Relaxed point defects in AlGa4N5 (I-4)

Each is one defect in a periodic cell, named by the atoms that it adds and removes. Nearby atoms may have rearranged, and its site needn't be the most stable one. Unless it was free, the lattice is the bulk crystal's, which may come from another functional.

One N vacancy (Al8Ga32N39, charge +3), loosely relaxed in r2SCAN+rVV10:
79
Lattice="-7.0562 7.0562 0 -7.0562 -7.0562 0 -7.0562 0 8.9276" pbc="T T T"
Ga -4.212 -1.417 0
Al -7.054 0.014 0.005
Al -7.06 7.038 0.002
N -8.446 -6.376 1.073
N -12.745 -0.684 1.088
N -5.666 -0.684 1.076
N -8.425 0.681 1.092
N -4.209 2.159 1.141
N -7.055 3.526 1.115
N -9.901 4.894 1.141
N -9.903 -2.139 1.155
N -11.269 2.138 1.158
Al -10.6 -3.527 2.228
Ga -13.406 -2.122 2.236
Ga -9.17 -0.686 2.233
Ga -12.001 0.68 2.231
Ga -4.931 0.762 2.249
Ga -7.764 2.119 2.237
Al -10.569 3.523 2.228
Ga -9.18 6.291 2.248
Ga -7.909 -5.229 2.446
Ga -6.201 -1.833 2.451
N -9.204 -4.197 3.314
N -11.956 -2.841 3.313
N -10.585 -0.002 3.343
N -9.212 2.839 3.313
N -11.961 4.192 3.317
N -14.795 -1.383 3.382
N -7.751 -1.372 3.387
N -3.527 -0.001 3.351
N -13.416 1.367 3.387
N -6.372 1.38 3.383
Ga -9.898 -5.652 4.499
Ga -12.695 -4.226 4.455
Ga -8.468 -2.814 4.487
Ga -11.288 -1.422 4.46
Al -14.102 -0.043 4.495
Al -7.069 0.04 4.494
Ga -9.882 1.418 4.459
Ga -12.702 2.81 4.487
Ga -8.474 4.223 4.454
Ga -11.274 5.648 4.499
N -5.689 -0.691 5.544
N -15.481 0.689 5.544
N -11.273 -4.898 5.616
N -14.111 -3.528 5.578
N -9.89 -2.137 5.602
N -12.721 -0.697 5.556
N -8.449 0.694 5.556
N -11.279 2.133 5.602
N -14.112 3.527 5.58
N -9.894 4.895 5.615
Ga -11.991 -6.37 6.66
Al -10.543 -3.519 6.665
Ga -13.397 -2.119 6.673
Ga -16.235 -0.69 6.661
Ga -9.166 -0.705 6.698
Ga -12.005 0.701 6.698
Ga -14.81 2.109 6.705
Ga -7.773 2.117 6.67
Al -10.626 3.514 6.663
Ga -13.416 4.943 6.703
N -13.448 -5.679 7.842
N -11.954 -2.834 7.773
N -14.779 -1.379 7.845
N -7.744 -1.374 7.844
N -17.639 0 7.809
N -10.585 -0.001 7.815
N -13.424 1.37 7.846
N -16.26 2.844 7.777
N -9.216 2.832 7.77
N -11.965 4.21 7.775
Ga -12.418 -4.384 8.711
Ga -15.811 -2.678 8.71
Ga -18.405 -1.405 8.908
Ga -16.878 1.403 8.913
Ga -9.902 1.413 8.926
Ga -12.704 2.818 8.922
Ga -15.52 4.233 8.922

One N vacancy (Al8Ga32N39, charge -3), loosely relaxed in r2SCAN+rVV10:
79
Lattice="-7.0562 7.0562 0 -7.0562 -7.0562 0 -7.0562 0 8.9276" pbc="T T T"
Al -7.06 -7.05 0.002
Ga -5.925 -4.264 0.038
Ga -11.27 -1.434 0.007
Ga -4.259 -1.44 0.017
Al -7.051 -0.019 0.004
Ga -9.898 1.423 0.002
Ga -2.795 1.441 0.025
Ga -5.63 2.82 0.003
Ga -8.486 4.227 0
Ga -8.154 -2.785 0.078
N -8.424 -6.364 1.101
N -9.892 -2.162 1.131
N -12.737 -0.694 1.079
N -5.68 -0.693 1.097
N -8.432 0.687 1.077
N -11.285 2.154 1.119
N -7.057 3.526 1.121
N -4.225 2.151 1.159
N -9.889 4.899 1.153
Ga -7.522 -4.793 2.18
Al -10.558 -3.527 2.217
Ga -6.627 -2.251 2.171
Ga -13.397 -2.105 2.236
Ga -9.154 -0.736 2.22
Ga -12.017 0.73 2.217
Ga -4.958 0.683 2.226
Ga -7.777 2.099 2.234
Al -10.622 3.522 2.208
Ga -9.156 6.366 2.224
N -9.2 -4.221 3.295
N -11.956 -2.845 3.314
N -10.585 0.002 3.334
N -3.529 -0.003 3.348
N -9.223 2.843 3.307
N -11.99 4.211 3.278
N -14.797 -1.392 3.391
N -6.373 1.389 3.39
N -7.813 -1.291 3.489
N -13.368 1.303 3.467
Ga -9.861 -5.621 4.427
Ga -8.477 -2.824 4.439
Ga -12.693 2.819 4.44
Ga -11.319 5.609 4.414
Ga -12.687 -4.233 4.47
Ga -11.28 -1.415 4.46
Al -14.101 -0.029 4.492
Al -7.068 0.031 4.498
Ga -9.887 1.415 4.464
Ga -8.487 4.226 4.468
N -5.671 -0.701 5.521
N -15.497 0.693 5.525
N -11.258 -4.912 5.606
N -14.114 -3.529 5.581
N -9.902 -2.16 5.622
N -12.71 -0.702 5.562
N -8.453 0.716 5.573
N -11.26 2.164 5.627
N -14.11 3.527 5.578
N -9.918 4.903 5.6
Ga -11.992 -6.37 6.67
Al -10.589 -3.539 6.709
Ga -13.384 -2.125 6.729
Ga -16.229 -0.704 6.67
Ga -9.172 -0.708 6.7
Ga -11.995 0.709 6.701
Ga -14.814 2.098 6.684
Ga -7.778 2.131 6.747
Al -10.57 3.535 6.722
Ga -13.408 4.951 6.687
N -13.43 -5.795 7.747
N -14.783 -1.284 7.748
N -11.938 -2.862 7.788
N -7.749 -1.396 7.848
N -17.638 -0.006 7.802
N -10.581 0.003 7.83
N -13.421 1.388 7.848
N -16.25 2.83 7.77
N -9.212 2.878 7.819
N -11.972 4.219 7.774

One N vacancy (Al8Ga32N39, charge +1), loosely relaxed in r2SCAN+rVV10:
79
Lattice="-7.0562 7.0562 0 -7.0562 -7.0562 0 -7.0562 0 8.9276" pbc="T T T"
Ga -4.232 -1.417 0
Al -14.103 -0.006 0
Al -7.066 0.003 -0.001
Ga -2.825 1.414 0
Ga -5.64 2.814 0
Ga -8.473 4.238 0.001
N -8.422 -6.355 1.079
N -12.722 -0.688 1.081
N -5.693 -0.707 1.077
N -8.445 0.686 1.084
N -4.214 2.137 1.147
N -7.055 3.527 1.115
N -9.897 4.914 1.148
N -9.878 -2.166 1.152
N -11.29 2.163 1.155
Ga -7.774 -4.965 2.249
Al -10.59 -3.539 2.23
Ga -13.4 -2.113 2.229
Ga -6.345 -2.103 2.244
Ga -9.169 -0.705 2.231
Ga -12 0.701 2.23
Ga -4.953 0.702 2.235
Ga -7.769 2.111 2.23
Al -10.581 3.536 2.233
Ga -9.161 6.347 2.237
N -9.198 -4.204 3.308
N -11.957 -2.846 3.31
N -10.585 -0.002 3.346
N -3.528 -0.001 3.345
N -9.211 2.844 3.312
N -11.978 4.207 3.308
N -14.791 -1.374 3.375
N -7.743 -1.399 3.371
N -13.422 1.39 3.374
N -6.376 1.371 3.374
Ga -9.872 -5.644 4.466
Ga -12.694 -4.241 4.452
Ga -8.481 -2.822 4.482
Ga -11.296 -1.423 4.463
Al -14.115 -0.002 4.463
Al -7.052 -0.004 4.461
Ga -9.876 1.419 4.461
Ga -12.691 2.819 4.481
Ga -8.475 4.238 4.452
Ga -11.297 5.645 4.472
N -12.733 -0.681 5.544
N -8.435 0.674 5.538
N -11.266 -4.903 5.606
N -14.111 -3.529 5.57
N -9.908 -2.15 5.619
N -5.683 -0.684 5.555
N -15.488 0.682 5.55
N -11.262 2.147 5.617
N -14.113 3.527 5.589
N -9.9 4.901 5.606
Ga -11.997 -6.343 6.691
Al -10.586 -3.534 6.698
Ga -13.405 -2.108 6.68
Ga -16.23 -0.712 6.688
Ga -9.163 -0.712 6.697
Ga -12.006 0.707 6.697
Ga -14.825 2.107 6.706
Ga -7.763 2.102 6.675
Al -10.582 3.528 6.696
Ga -13.401 4.945 6.707
N -11.976 -2.844 7.791
N -14.792 -1.389 7.85
N -7.738 -1.374 7.848
N -17.64 0 7.813
N -10.583 -0.001 7.812
N -13.429 1.372 7.847
N -16.268 2.847 7.784
N -9.186 2.835 7.785
N -11.955 4.205 7.783
N -13.437 -5.665 7.851
Ga -12.688 -4.241 8.918
Ga -15.541 -2.816 8.91
Ga -18.344 -1.427 8.921
Ga -16.937 1.423 8.924

One N vacancy (Al8Ga32N39, charge -1), loosely relaxed in r2SCAN+rVV10:
79
Lattice="-7.0562 7.0562 0 -7.0562 -7.0562 0 -7.0562 0 8.9276" pbc="T T T"
Ga -4.251 -1.436 0.009
Ga -2.802 1.435 0.014
Ga -8.481 4.223 -0.001
Ga -5.761 -4.404 0.184
Ga -8.353 -2.645 0.168
N -8.458 -6.441 1.062
N -12.749 -0.687 1.089
N -5.653 -0.62 1.054
N -8.42 0.685 1.088
N -4.207 2.171 1.145
N -7.055 3.528 1.122
N -9.904 4.883 1.146
N -9.958 -2.094 1.166
N -11.211 2.091 1.172
Ga -7.559 -5.003 2.076
Ga -6.553 -2.07 2.055
Al -10.554 -3.515 2.215
Ga -13.393 -2.114 2.24
Ga -4.944 0.727 2.224
Ga -7.777 2.111 2.237
Al -10.616 3.513 2.216
Ga -9.17 6.324 2.23
Ga -9.179 -0.69 2.252
Ga -11.993 0.686 2.256
N -9.105 -4.213 3.213
N -12.073 4.212 3.208
N -11.943 -2.852 3.32
N -3.529 -0.001 3.337
N -9.226 2.85 3.319
N -14.792 -1.39 3.388
N -7.779 -1.342 3.427
N -10.583 -0.002 3.39
N -13.384 1.326 3.443
N -6.375 1.386 3.384
Ga -9.829 -5.617 4.401
Ga -8.475 -2.83 4.449
Ga -12.696 2.824 4.448
Ga -11.342 5.614 4.401
Ga -12.69 -4.236 4.463
Ga -11.29 -1.433 4.486
Al -14.105 -0.025 4.489
Al -7.063 0.015 4.477
Ga -9.881 1.43 4.485
Ga -8.481 4.232 4.465
N -5.678 -0.694 5.528
N -15.493 0.695 5.526
N -11.243 -4.908 5.58
N -14.113 -3.531 5.581
N -9.914 -2.184 5.64
N -12.725 -0.709 5.578
N -8.442 0.7 5.568
N -11.253 2.182 5.639
N -14.111 3.529 5.572
N -9.929 4.904 5.579
Ga -11.989 -6.353 6.661
Al -10.623 -3.558 6.74
Ga -13.408 -2.132 6.734
Ga -16.241 -0.703 6.656
Ga -9.167 -0.721 6.694
Ga -12.003 0.717 6.694
Ga -14.827 2.112 6.681
Ga -7.763 2.122 6.726
Al -10.545 3.552 6.738
Ga -13.397 4.942 6.683
N -13.425 -5.739 7.794
N -7.741 -1.408 7.832
N -14.803 -1.308 7.782
N -17.641 0 7.794
N -10.582 0.001 7.811
N -13.427 1.407 7.831
N -16.264 2.831 7.778
N -11.959 4.223 7.779
N -16.187 -4.135 7.872
N -12.03 -2.929 7.879
Ga -18.366 -1.403 8.922
Al -14.106 0.023 8.907
Ga -16.918 1.403 8.923
Ga -12.688 2.83 8.927
Al -14.12 7.03 8.912

One N vacancy (Al8Ga32N39, charge +2, atomic moments summing to 0.5 μB), relaxed in r2SCAN+rVV10:
79
Lattice="-7.0562 7.0562 0 -7.0562 -7.0562 0 -7.0562 0 8.9276" pbc="T T T"
Ga -4.222 -1.415 -0.001
Al -7.061 0.01 0.001
Al -7.053 7.043 0
N -8.433 -6.365 1.075
N -12.732 -0.685 1.085
N -5.68 -0.695 1.075
N -8.437 0.683 1.087
N -4.212 2.146 1.145
N -7.055 3.527 1.115
N -9.899 4.906 1.145
N -9.891 -2.153 1.155
N -11.278 2.151 1.157
Al -10.597 -3.534 2.23
Ga -13.403 -2.116 2.233
Ga -9.171 -0.696 2.233
Ga -11.998 0.691 2.231
Ga -4.944 0.728 2.242
Ga -7.766 2.115 2.234
Al -10.573 3.53 2.231
Ga -9.17 6.323 2.243
Ga -7.836 -5.086 2.343
Ga -6.28 -1.981 2.339
N -9.205 -4.201 3.315
N -11.958 -2.843 3.312
N -10.584 -0.002 3.345
N -3.528 -0.002 3.348
N -9.211 2.842 3.313
N -11.967 4.199 3.315
N -14.793 -1.378 3.378
N -7.75 -1.386 3.38
N -13.416 1.379 3.382
N -6.374 1.375 3.378
Ga -9.884 -5.651 4.483
Ga -12.694 -4.234 4.453
Ga -8.477 -2.819 4.487
Ga -11.293 -1.422 4.462
Al -14.111 -0.021 4.477
Al -7.058 0.015 4.476
Ga -9.878 1.419 4.461
Ga -12.694 2.815 4.486
Ga -8.475 4.231 4.453
Ga -11.288 5.647 4.484
N -12.728 -0.687 5.548
N -15.485 0.684 5.549
N -8.441 0.682 5.545
N -11.269 -4.901 5.609
N -14.112 -3.529 5.575
N -9.901 -2.144 5.612
N -5.685 -0.687 5.55
N -11.268 2.142 5.611
N -14.112 3.527 5.584
N -9.897 4.899 5.609
Ga -11.992 -6.356 6.675
Al -10.566 -3.529 6.683
Ga -13.401 -2.111 6.674
Ga -16.234 -0.704 6.675
Ga -9.164 -0.709 6.696
Ga -12.006 0.705 6.697
Ga -14.818 2.108 6.706
Ga -7.768 2.106 6.671
Al -10.602 3.524 6.682
Ga -13.408 4.944 6.706
N -13.442 -5.675 7.843
N -11.965 -2.835 7.78
N -14.785 -1.382 7.845
N -7.741 -1.374 7.845
N -17.64 0 7.811
N -10.584 -0.001 7.812
N -13.426 1.372 7.846
N -16.263 2.845 7.78
N -9.201 2.831 7.776
N -11.96 4.208 7.78
Ga -12.562 -4.307 8.819
Ga -15.665 -2.754 8.818
Ga -18.372 -1.416 8.915
Ga -16.91 1.414 8.917
Ga -9.892 1.412 8.926
Ga -12.7 2.817 8.925
Ga -15.525 4.236 8.925

One N vacancy (Al8Ga32N39, charge -2, atomic moments summing to 0.6 μB), loosely relaxed in r2SCAN+rVV10:
79
Lattice="-7.0562 7.0562 0 -7.0562 -7.0562 0 -7.0562 0 8.9276" pbc="T T T"
Al -7.046 -7.04 0.008
Ga -11.248 -1.444 0.006
Ga -4.263 -1.439 0.017
Al -7.067 -0.024 0.007
Ga -9.921 1.438 0.003
Ga -2.791 1.437 0.023
Ga -5.631 2.814 0.005
Ga -8.484 4.236 0.004
N -8.389 -6.308 1.117
N -9.833 -2.198 1.116
N -5.72 -0.752 1.111
N -12.716 -0.696 1.074
N -8.453 0.691 1.073
N -11.337 2.193 1.112
N -7.056 3.527 1.119
N -4.224 2.132 1.159
N -9.889 4.92 1.157
Al -10.556 -3.542 2.22
Ga -13.395 -2.104 2.23
Ga -9.151 -0.739 2.214
Ga -12.019 0.734 2.213
Ga -4.972 0.662 2.223
Ga -7.778 2.1 2.228
Al -10.617 3.538 2.216
Ga -9.143 6.387 2.226
Ga -7.587 -4.755 2.267
Ga -6.544 -2.303 2.256
N -9.219 -4.215 3.33
N -11.95 -2.843 3.303
N -10.584 0.001 3.318
N -3.531 -0.003 3.345
N -9.223 2.842 3.301
N -11.961 4.21 3.321
N -14.792 -1.384 3.385
N -6.376 1.382 3.382
N -7.793 -1.321 3.455
N -13.378 1.322 3.45
Ga -9.873 -5.631 4.444
Ga -11.304 5.622 4.438
Ga -12.686 -4.235 4.457
Ga -8.484 -2.817 4.463
Ga -11.282 -1.413 4.452
Al -14.104 -0.019 4.484
Al -7.065 0.016 4.483
Ga -9.886 1.413 4.455
Ga -12.686 2.813 4.464
Ga -8.486 4.231 4.457
N -5.675 -0.696 5.531
N -15.495 0.692 5.533
N -11.265 -4.911 5.609
N -14.112 -3.528 5.569
N -9.905 -2.148 5.623
N -12.711 -0.691 5.551
N -8.453 0.695 5.554
N -11.26 2.149 5.626
N -14.112 3.528 5.591
N -9.908 4.905 5.606
Ga -11.998 -6.363 6.679
Al -10.587 -3.533 6.699
Ga -13.386 -2.111 6.702
Ga -16.228 -0.702 6.679
Ga -9.173 -0.705 6.707
Ga -11.995 0.705 6.708
Ga -14.819 2.098 6.699
Ga -7.778 2.113 6.709
Al -10.577 3.529 6.706
Ga -13.406 4.954 6.702
N -13.433 -5.757 7.768
N -11.938 -2.843 7.765
N -14.788 -1.31 7.766
N -17.64 -0.003 7.807
N -10.582 0.002 7.843
N -16.259 2.84 7.776
N -9.221 2.847 7.779
N -11.965 4.211 7.779
N -7.747 -1.379 7.858
N -13.424 1.374 7.857
Ga -12.95 -4.193 8.892
Ga -15.257 -2.865 8.906

One Ga vacancy (Al8Ga31N40, charge -3), relaxed in r2SCAN+rVV10:
79
Lattice="-7.0562 7.0562 0 -7.0562 -7.0562 0 -7.0562 0 8.9276" pbc="T T T"
Ga -8.434 -2.83 0.023
Ga -11.308 -1.405 0.003
Al -7.042 -0.014 0
Ga -9.922 1.434 0.031
Ga -8.498 4.218 0
N -8.444 -6.38 1.086
N -9.932 -2.137 1.148
N -12.757 -0.696 1.085
N -5.66 -0.675 1.084
N -8.403 0.668 1.082
N -7.057 3.519 1.121
N -7.136 -3.482 1.172
N -11.154 2.096 1.237
N -4.212 2.158 1.151
N -9.895 4.905 1.158
Ga -7.739 -4.913 2.182
Al -10.582 -3.521 2.236
Ga -13.406 -2.105 2.235
Ga -6.351 -2.148 2.189
Ga -9.166 -0.71 2.232
Ga -4.948 0.703 2.228
Ga -12.001 0.752 2.182
Ga -7.777 2.096 2.238
Al -10.597 3.497 2.207
Ga -9.169 6.346 2.219
N -9.224 -4.225 3.324
N -11.97 -2.848 3.323
N -3.526 -0.002 3.35
N -9.186 2.863 3.336
N -11.951 4.215 3.315
N -14.801 -1.373 3.383
N -7.731 -1.361 3.389
N -10.593 -0.019 3.358
N -13.438 1.377 3.372
N -6.363 1.38 3.388
Ga -8.468 -2.819 4.438
Ga -9.878 1.417 4.447
Ga -12.693 2.815 4.437
Ga -9.885 -5.634 4.472
Ga -12.693 -4.237 4.488
Ga -11.292 -1.421 4.482
Al -14.112 0.01 4.452
Al -7.056 0.001 4.475
Ga -8.465 4.239 4.48
Ga -11.301 5.63 4.46
N -12.747 -0.665 5.53
N -5.669 -0.696 5.535
N -15.492 0.681 5.543
N -8.45 0.689 5.529
N -11.264 -4.912 5.616
N -14.112 -3.518 5.588
N -9.872 -2.161 5.593
N -11.27 2.16 5.604
N -14.107 3.52 5.57
N -9.899 4.913 5.615
Ga -12.046 -6.31 6.75
Al -10.606 -3.52 6.72
Ga -13.36 -2.135 6.745
Ga -16.221 -0.706 6.71
Ga -9.165 -0.71 6.69
Ga -11.994 0.7 6.687
Ga -14.826 2.106 6.696
Ga -7.727 2.1 6.74
Al -10.581 3.53 6.695
Ga -13.413 4.957 6.69
N -11.894 -2.736 7.691
N -13.495 -5.789 7.773
N -14.798 -1.369 7.838
N -7.759 -1.416 7.85
N -17.64 -0.003 7.809
N -10.568 0.03 7.813
N -13.42 1.377 7.84
N -16.256 2.824 7.772
N -9.215 2.864 7.774
N -11.969 4.212 7.773
Ga -11.309 -1.47 8.9
Al -7.057 0.02 8.904
Ga -9.858 1.434 8.924
Ga -12.694 2.818 8.925

One Ga vacancy (Al8Ga31N40, charge -2, atomic moments summing to 0.7 μB), loosely relaxed in r2SCAN+rVV10:
79
Lattice="-7.0562 7.0562 0 -7.0562 -7.0562 0 -7.0562 0 8.9276" pbc="T T T"
Ga -9.938 1.442 0.03
Ga -8.49 4.217 0
N -8.44 -6.386 1.083
N -9.909 -2.147 1.14
N -12.75 -0.7 1.082
N -5.658 -0.672 1.076
N -8.412 0.673 1.077
N -4.205 2.156 1.143
N -7.053 3.517 1.12
N -7.231 -3.439 1.242
N -11.18 2.11 1.241
N -9.893 4.905 1.156
Ga -7.758 -4.993 2.224
Al -10.581 -3.527 2.23
Ga -13.401 -2.111 2.235
Ga -6.298 -2.09 2.226
Ga -9.165 -0.702 2.226
Ga -11.996 0.739 2.184
Ga -4.941 0.714 2.227
Ga -7.775 2.097 2.236
Al -10.588 3.5 2.211
Ga -9.168 6.334 2.225
N -9.205 -4.222 3.311
N -11.96 -2.853 3.319
N -3.523 0.001 3.348
N -9.186 2.859 3.333
N -11.948 4.217 3.318
N -14.796 -1.378 3.382
N -7.725 -1.38 3.37
N -10.59 -0.029 3.352
N -13.43 1.372 3.376
N -6.362 1.377 3.382
Ga -9.876 1.411 4.441
Ga -12.692 2.815 4.446
Ga -9.885 -5.635 4.478
Ga -12.692 -4.241 4.482
Ga -8.466 -2.821 4.453
Ga -11.288 -1.427 4.482
Al -14.108 -0.002 4.459
Al -7.05 0.002 4.471
Ga -8.464 4.236 4.476
Ga -11.296 5.642 4.473
N -12.741 -0.672 5.53
N -5.67 -0.686 5.542
N -15.488 0.686 5.542
N -8.448 0.68 5.518
N -11.266 -4.912 5.618
N -14.111 -3.524 5.583
N -9.873 -2.167 5.6
N -11.27 2.152 5.598
N -14.103 3.523 5.575
N -9.897 4.912 5.613
Al -10.611 -3.525 6.729
Ga -13.363 -2.137 6.73
Ga -16.229 -0.696 6.7
Ga -9.155 -0.712 6.69
Ga -11.992 0.696 6.684
Ga -14.827 2.11 6.701
Ga -7.726 2.092 6.725
Al -10.588 3.527 6.681
Ga -13.411 4.963 6.695
Ga -12.059 -6.296 6.765
N -11.909 -2.74 7.71
N -13.503 -5.753 7.806
N -14.797 -1.367 7.832
N -17.645 0.002 7.808
N -10.562 0.027 7.808
N -13.417 1.375 7.837
N -16.26 2.825 7.779
N -9.214 2.856 7.76
N -11.964 4.21 7.77
N -7.755 -1.415 7.856
Ga -15.546 -2.806 8.878
Ga -11.294 -1.46 8.899
Ga -18.366 -1.406 8.921
Al -14.105 -0.004 8.925
Al -7.052 0.015 8.901
Ga -9.86 1.427 8.916
Ga -12.693 2.819 8.921

One Al vacancy (Al7Ga32N40, charge -3), relaxed in r2SCAN+rVV10:
79
Lattice="-7.0562 7.0562 0 -7.0562 -7.0562 0 -7.0562 0 8.9276" pbc="T T T"
Ga -8.456 -2.837 0
Ga -11.323 -1.419 0.024
Ga -4.221 -1.403 0.001
Al -7.055 0 0.001
Ga -9.892 1.401 0.002
Ga -2.784 1.416 0.025
Ga -5.653 2.834 0.002
N -7.031 -3.518 1.122
N -9.859 -2.172 1.15
N -5.678 -0.674 1.089
N -8.431 0.675 1.089
N -7.079 3.518 1.121
N -8.549 -6.307 1.168
N -12.611 -0.753 1.17
N -11.257 2.151 1.158
N -4.247 2.171 1.151
N -9.91 4.903 1.157
Ga -7.768 -4.982 2.196
Al -10.581 -3.53 2.236
Ga -13.397 -2.078 2.197
Ga -6.343 -2.111 2.236
Ga -9.168 -0.724 2.238
Ga -12.021 0.67 2.192
Ga -4.94 0.722 2.239
Ga -7.768 2.11 2.237
Al -10.584 3.527 2.226
Ga -9.142 6.382 2.191
N -9.198 -4.191 3.329
N -11.965 -2.868 3.329
N -9.211 2.845 3.319
N -11.956 4.21 3.319
N -14.804 -1.377 3.376
N -7.728 -1.375 3.393
N -10.559 0.01 3.368
N -3.547 -0.013 3.366
N -13.416 1.375 3.375
N -6.38 1.373 3.393
Ga -9.87 -5.633 4.447
Ga -11.296 -1.426 4.447
Al -14.111 -0.001 4.441
Ga -12.695 2.805 4.45
Ga -8.472 4.249 4.45
Ga -12.687 -4.242 4.483
Ga -8.479 -2.817 4.482
Al -7.055 -0.002 4.489
Ga -9.861 1.415 4.481
Ga -11.305 5.639 4.48
N -12.737 -0.675 5.537
N -15.485 0.674 5.537
N -11.244 -4.914 5.601
N -14.123 -3.507 5.563
N -9.921 -2.147 5.6
N -5.679 -0.695 5.554
N -8.431 0.691 5.554
N -11.264 2.156 5.611
N -14.098 3.506 5.563
N -9.9 4.901 5.611
Ga -12.036 -6.344 6.733
Al -10.584 -3.531 6.694
Ga -13.389 -2.115 6.691
Ga -16.222 -0.712 6.694
Ga -9.133 -0.717 6.733
Ga -12.001 0.712 6.693
Ga -14.834 2.114 6.692
Ga -7.728 2.086 6.738
Al -10.583 3.527 6.705
Ga -13.439 4.966 6.74
N -13.36 -5.56 7.76
N -11.94 -2.808 7.78
N -7.805 -1.497 7.761
N -14.784 -1.377 7.84
N -17.629 -0.023 7.808
N -10.593 0.024 7.808
N -13.436 1.377 7.841
N -16.283 2.805 7.78
N -9.207 2.853 7.772
N -11.958 4.201 7.773
Ga -12.695 -4.271 8.905
Ga -15.53 4.269 8.905

One Al vacancy (Al7Ga32N40, charge -2, atomic moments summing to 0.7 μB), loosely relaxed in r2SCAN+rVV10:
79
Lattice="-7.0562 7.0562 0 -7.0562 -7.0562 0 -7.0562 0 8.9276" pbc="T T T"
Ga -8.455 -2.834 0
Ga -11.312 -1.41 0.031
Ga -4.231 -1.407 0.002
Al -7.054 -0.001 0.004
Ga -9.888 1.4 0.011
Ga -2.802 1.426 0.011
Ga -5.652 2.833 0.006
Ga -8.499 4.224 0.039
N -7.029 -3.526 1.116
N -5.675 -0.674 1.09
N -8.427 0.678 1.093
N -4.245 2.172 1.148
N -7.073 3.521 1.13
N -8.576 -6.322 1.162
N -9.857 -2.17 1.15
N -12.629 -0.754 1.156
N -11.259 2.148 1.156
N -9.917 4.902 1.166
Ga -7.754 -4.987 2.183
Al -10.576 -3.53 2.235
Ga -13.391 -2.077 2.208
Ga -6.343 -2.113 2.232
Ga -9.167 -0.721 2.239
Ga -12.026 0.669 2.188
Ga -4.938 0.721 2.24
Ga -7.764 2.105 2.249
Al -10.595 3.519 2.236
Ga -9.153 6.368 2.209
N -9.182 -4.2 3.316
N -11.956 -2.866 3.332
N -9.21 2.848 3.319
N -11.961 4.213 3.324
N -14.805 -1.375 3.375
N -7.725 -1.374 3.391
N -10.563 0.012 3.364
N -3.543 -0.011 3.369
N -13.422 1.378 3.375
N -6.371 1.373 3.397
Ga -9.865 -5.631 4.446
Ga -11.295 -1.421 4.445
Al -14.113 -0.001 4.444
Ga -12.68 -4.24 4.485
Ga -8.472 -2.817 4.468
Al -7.053 -0.001 4.484
Ga -9.868 1.421 4.473
Ga -12.696 2.809 4.452
Ga -8.47 4.249 4.453
Ga -11.3 5.64 4.48
N -12.734 -0.675 5.536
N -15.481 0.682 5.542
N -11.232 -4.908 5.602
N -14.119 -3.507 5.561
N -9.9 -2.144 5.606
N -5.677 -0.687 5.559
N -8.432 0.697 5.552
N -11.269 2.158 5.612
N -14.104 3.526 5.582
N -9.898 4.904 5.614
Ga -12.023 -6.334 6.733
Al -10.582 -3.528 6.696
Ga -13.388 -2.115 6.691
Ga -16.217 -0.711 6.695
Ga -9.182 -0.673 6.699
Ga -12.014 0.717 6.688
Ga -14.832 2.111 6.697
Ga -7.725 2.097 6.734
Al -10.577 3.528 6.702
Ga -13.38 4.963 6.717
N -7.858 -1.572 7.709
N -13.368 -5.577 7.757
N -11.938 -2.812 7.78
N -14.782 -1.377 7.842
N -17.624 -0.016 7.81
N -10.601 0.025 7.808
N -13.437 1.381 7.845
N -16.273 2.823 7.788
N -9.206 2.852 7.773
N -11.954 4.206 7.78
Ga -12.697 -4.282 8.9

One interstitial N atom (Al8Ga32N41, charge +1, atomic moments summing to 1.5 μB), loosely relaxed in r2SCAN+rVV10:
81
Lattice="-7.0562 7.0562 0 -7.0562 -7.0562 0 -7.0562 0 8.9276" pbc="T T T"
Ga -5.65 -4.223 0.012
Ga -8.462 -2.822 0.006
Ga -4.261 -1.404 0.01
Al -7.071 0.004 0.01
Ga -9.883 1.422 0.017
Ga -2.863 1.439 0.01
Ga -5.661 2.822 0.013
Ga -8.506 4.256 0.011
N -12.75 -0.702 0.456
N -8.444 -6.359 1.084
N -7.061 -3.52 1.131
N -5.697 -0.674 1.097
N -8.453 0.68 1.095
N -7.08 3.542 1.138
N -9.919 -2.148 1.152
N -11.278 2.163 1.171
N -4.241 2.16 1.161
N -9.916 4.931 1.159
N -12.706 -0.691 1.756
Ga -7.776 -4.932 2.244
Al -10.607 -3.532 2.245
Ga -6.361 -2.095 2.25
Ga -9.175 -0.707 2.244
Ga -4.97 0.714 2.247
Ga -7.796 2.088 2.25
Al -10.592 3.567 2.247
Ga -9.187 6.363 2.24
Ga -13.518 -2.3 2.474
Ga -11.911 0.918 2.473
N -9.222 -4.205 3.314
N -9.225 2.855 3.327
N -11.974 4.232 3.334
N -11.96 -2.896 3.384
N -14.868 -1.365 3.444
N -7.758 -1.378 3.394
N -10.539 0.007 3.422
N -3.544 0.017 3.36
N -13.46 1.443 3.445
N -6.395 1.375 3.398
Ga -9.886 -5.622 4.473
Ga -12.699 -4.283 4.519
Ga -8.501 -2.818 4.47
Ga -11.314 -1.426 4.487
Al -14.13 0.024 4.485
Al -7.075 -0.005 4.482
Ga -9.851 1.44 4.509
Ga -12.72 2.879 4.517
Ga -8.533 4.242 4.502
Ga -11.311 5.659 4.483
N -12.753 -0.675 5.55
N -15.496 0.714 5.55
N -11.268 -4.913 5.641
N -14.13 -3.503 5.571
N -9.931 -2.162 5.612
N -5.696 -0.676 5.571
N -8.436 0.695 5.576
N -11.283 2.145 5.608
N -14.149 3.55 5.605
N -9.931 4.916 5.641
Ga -12.011 -6.342 6.706
Al -10.597 -3.528 6.716
Ga -13.407 -2.102 6.705
Ga -16.189 -0.691 6.667
Ga -9.238 -0.709 6.663
Ga -12.038 0.723 6.702
Ga -14.846 2.126 6.716
Ga -7.792 2.157 6.676
Al -10.598 3.503 6.679
Ga -13.439 4.959 6.705
N -11.985 4.162 7.736
N -13.45 -5.609 7.802
N -11.971 -2.835 7.793
N -14.803 -1.374 7.85
N -7.825 -1.386 7.796
N -17.601 0.026 7.776
N -10.615 0.018 7.816
N -16.281 2.852 7.808
N -9.227 2.855 7.789
N -13.455 1.389 7.859
Ga -18.168 -1.519 8.725
Al -7.248 0.095 8.727
